Relaxed crystal structures

Zr2TiN4 (R-3m), relaxed in r2SCAN:
{"group": "R-3m", "cell": {"a": 3.35, "c": 25.125}, "sites": [["Zr", "6c", 0, 0, 0.225], ["Ti", "3a", 0, 0, 0], ["N", "6c", 0, 0, 0.1317], ["N", "6c", 0, 0, 0.3751]]}

Zr2TiN4 (Pnma), relaxed in r2SCAN:
{"group": "Pnma", "cell": {"a": 8.843, "b": 3.104, "c": 11.137}, "sites": [["Zr", "4c", 0.7414, 0.25, 0.6528], ["Ti", "4c", 0.442, 0.25, 0.1114], ["Zr", "4c", 0.3905, 0.25, 0.6021], ["N", "4c", 0.238, 0.25, 0.1966], ["N", "4c", 0.1505, 0.25, 0.4826], ["N", "4c", 0.4914, 0.25, 0.7964], ["N", "4c", 0.4292, 0.25, 0.4102]]}

Zr2TiN4 (Pnma), relaxed in r2SCAN:
{"group": "Pnma", "cell": {"a": 9.431, "b": 3.094, "c": 10.901}, "sites": [["Zr", "4c", 0.7546, 0.25, 0.6585], ["Zr", "4c", 0.4064, 0.25, 0.1081], ["Ti", "4c", 0.4423, 0.25, 0.6118], ["N", "4c", 0.1915, 0.25, 0.1886], ["N", "4c", 0.1341, 0.25, 0.4583], ["N", "4c", 0.5528, 0.25, 0.772], ["N", "4c", 0.4146, 0.25, 0.428]]}

Zr2TiN4 (Pbam), relaxed in r2SCAN:
{"group": "Pbam", "cell": {"a": 5.446, "b": 9.158, "c": 3.166}, "sites": [["Ti", "2a", 0, 0, 0], ["Zr", "4h", 0.0843, 0.3266, 0.5], ["N", "4h", 0.2466, 0.0437, 0.5], ["N", "4g", 0.3637, 0.2946, 0]]}

Zr2TiN4 (Pnma), relaxed in r2SCAN:
{"group": "Pmcn", "cell": {"a": 3.059, "b": 10.158, "c": 10.197}, "sites": [["Zr", "4c", 0.25, 0.1354, 0.248], ["Ti", "4c", 0.25, 0.8879, 0.0685], ["Zr", "4c", 0.25, 0.8762, 0.4259], ["N", "4c", 0.25, 0.783, 0.2369], ["N", "4c", 0.25, 0.2365, 1.0127], ["N", "4c", 0.25, 0.9865, 0.8841], ["N", "4c", 0.25, 0.9768, 0.6235]]}

Zr2TiN4 (I-42d), relaxed in r2SCAN:
{"group": "I-42d", "cell": {"a": 6.65, "c": 6.795}, "sites": [["Ti", "4a", 0, 0, 0], ["Zr", "8d", 0.6404, 0.25, 0.125], ["N", "16e", 0.9397, 0.2046, 0.3152]]}

Zr2TiN4 (Pnma), relaxed in r2SCAN:
{"group": "Pnma", "cell": {"a": 10.157, "b": 3.06, "c": 10.394}, "sites": [["Zr", "4c", 0.1361, 0.75, 0.4176], ["Zr", "4c", 0.3522, 0.75, 0.206], ["Ti", "4c", 0.099, 0.25, 0.0743], ["N", "4c", 0.2176, 0.25, 0.2707], ["N", "4c", 0.2443, 0.75, 0.0278], ["N", "4c", 0.4752, 0.25, 0.1142], ["N", "4c", 0.9788, 0.75, 0.108]]}

Zr2TiN4 (Pnma), no spin, relaxed in r2SCAN:
{"group": "Pnma", "cell": {"a": 10.013, "b": 3.077, "c": 10.184}, "sites": [["Zr", "4c", 0.1463, 0.75, 0.4211], ["Ti", "4c", 0.362, 0.75, 0.207], ["Zr", "4c", 0.0957, 0.25, 0.1058], ["N", "4c", 0.2338, 0.25, 0.2748], ["N", "4c", 0.2532, 0.75, 0.0412], ["N", "4c", 0.4796, 0.25, 0.1258], ["N", "4c", 0.9566, 0.75, 0.1135]]}

Zr2TiN4 (P21/m), relaxed in r2SCAN:
{"group": "P2_1/m", "cell": {"a": 9.018, "b": 3.076, "c": 6.038, "beta": 112.3}, "sites": [["Zr", "2e", 0.3251, 0.75, 0.2914], ["Ti", "2e", 0.6313, 0.25, 0.2013], ["Zr", "2e", 0.9539, 0.75, 0.2253], ["N", "2e", 0.8596, 0.25, 0.3767], ["N", "2e", 0.3638, 0.25, 0.026], ["N", "2e", 0.5954, 0.75, 0.4124], ["N", "2e", 0.1249, 0.25, 0.1775]]}

Zr2TiN4 (Pca21), no spin, relaxed in r2SCAN:
{"group": "Pca2_1", "cell": {"a": 10.945, "b": 3.18, "c": 9.137}, "sites": [["Ti", "4a", 0.1248, 0.0506, 0], ["Zr", "4a", 0.1677, 0.4996, 0.3259], ["Zr", "4a", 0.0823, 0.4954, 0.6743], ["N", "4a", 0.2501, 0.4731, 0.0443], ["N", "4a", 0.0003, 0.4764, 0.9558], ["N", "4a", 0.3082, -0.0076, 0.2947], ["N", "4a", 0.9418, -0.0028, 0.7056]]}

Zr2TiN4 (Pna21), relaxed in r2SCAN:
{"group": "Pna2_1", "cell": {"a": 10.141, "b": 6.12, "c": 10.244}, "sites": [["Ti", "4a", 0.8769, 0.6099, 0.078], ["Zr", "4a", 0.8824, 0.1116, 0.0845], ["Ti", "4a", 0.6151, 0.6397, 0.9402], ["Zr", "4a", 0.6172, 0.1343, 0.9355], ["Zr", "4a", 0.1332, 0.6284, 0.2531], ["Zr", "4a", 0.1381, 0.1275, 0.262], ["N", "4a", 0.784, 0.6262, 0.2513], ["N", "4a", 0.7821, 0.1209, 0.2673], ["N", "4a", 0.7479, 0.863, 0.0078], ["N", "4a", 0.7504, 0.3853, 0.0133], ["N", "4a", 0.9808, 0.6314, 0.8918], ["N", "4a", 0.9791, 0.1159, 0.8862], ["N", "4a", 0.5232, 0.633, 0.1245], ["N", "4a", 0.5164, 0.1185, 0.1307]]}

Zr2TiN4 (C2/m), relaxed in r2SCAN:
{"group": "C2/m", "cell": {"a": 10.091, "b": 3.074, "c": 11.444, "beta": 116.24}, "sites": [["Ti", "2a", 0, 0, 0], ["Ti", "2c", 0, 0, 0.5], ["Zr", "4i", 0.3436, 0, 0.1573], ["Zr", "4i", 0.1908, 0, 0.3517], ["N", "4i", -0.0003, 0, 0.1782], ["N", "4i", 0.8148, 0, 0.3135], ["N", "4i", 0.6023, 0, 0.4449], ["N", "4i", 0.6581, 0, 0.0439]]}

Zr2TiN4 (P21/m), relaxed in r2SCAN:
{"group": "P2_1/m", "cell": {"a": 10.2, "b": 3.062, "c": 5.987, "beta": 122.41}, "sites": [["Zr", "2e", 0.6737, 0.75, 0.2907], ["Zr", "2e", 0.9699, 0.25, 0.2171], ["Ti", "2e", 0.3724, 0.25, 0.2536], ["N", "2e", 0.8682, 0.25, 0.4714], ["N", "2e", 0.6105, 0.25, 0.4909], ["N", "2e", 0.389, 0.75, 0.0359], ["N", "2e", 0.8629, 0.75, 0.9365]]}

Zr2TiN4 (P4122), relaxed in r2SCAN:
{"group": "P4_122", "cell": {"a": 6.311, "c": 8.876}, "sites": [["Zr", "4a", 0, 0.26, 0], ["Ti", "4b", 0.5, 0.2629, 0], ["Zr", "4c", 0.2501, 0.2501, 0.375], ["N", "8d", 0.9731, 0.2598, 0.2475], ["N", "8d", 0.5137, 0.2615, 0.2339]]}

Zr2TiN4 (Amm2), relaxed in r2SCAN:
{"group": "Amm2", "cell": {"a": 10.275, "b": 3.055, "c": 10.103}, "sites": [["Ti", "4c", 0.1712, 0, 0.126], ["Zr", "4c", 0.3153, 0, 0.8625], ["Zr", "2a", 0, 0, 0.3813], ["Zr", "2b", 0.5, 0, 0.6105], ["N", "2a", 0, 0, 0.0311], ["N", "2b", 0.5, 0, 0.9632], ["N", "4c", 0.2353, 0, 0.4963], ["N", "4c", 0.3659, 0, 0.218], ["N", "4c", 0.1259, 0, 0.7562]]}

Zr2TiN4 (C2/m), relaxed in r2SCAN:
{"group": "C2/m", "cell": {"a": 21.062, "b": 3.335, "c": 10.914, "beta": 118.82}, "sites": [["Zr", "4i", 0.037, 0, 0.1838], ["Zr", "4i", 0.0656, 0, 0.6813], ["Zr", "4i", 0.2736, 0, 0.1516], ["Zr", "4i", 0.3815, 0, 0.0006], ["Ti", "4i", 0.2801, 0, 0.6337], ["Ti", "4i", 0.3895, 0, 0.5215], ["N", "4i", 0.0562, 0, 0.4479], ["N", "4i", 0.0666, 0, 0.0258], ["N", "4i", 0.1761, 0, 0.9266], ["N", "4i", 0.2777, 0, 0.4348], ["N", "4i", 0.2775, 0, 0.813], ["N", "4i", 0.3771, 0, 0.33], ["N", "4i", 0.3837, 0, 0.7078], ["N", "4i", 0.4696, 0, 0.2119]]}
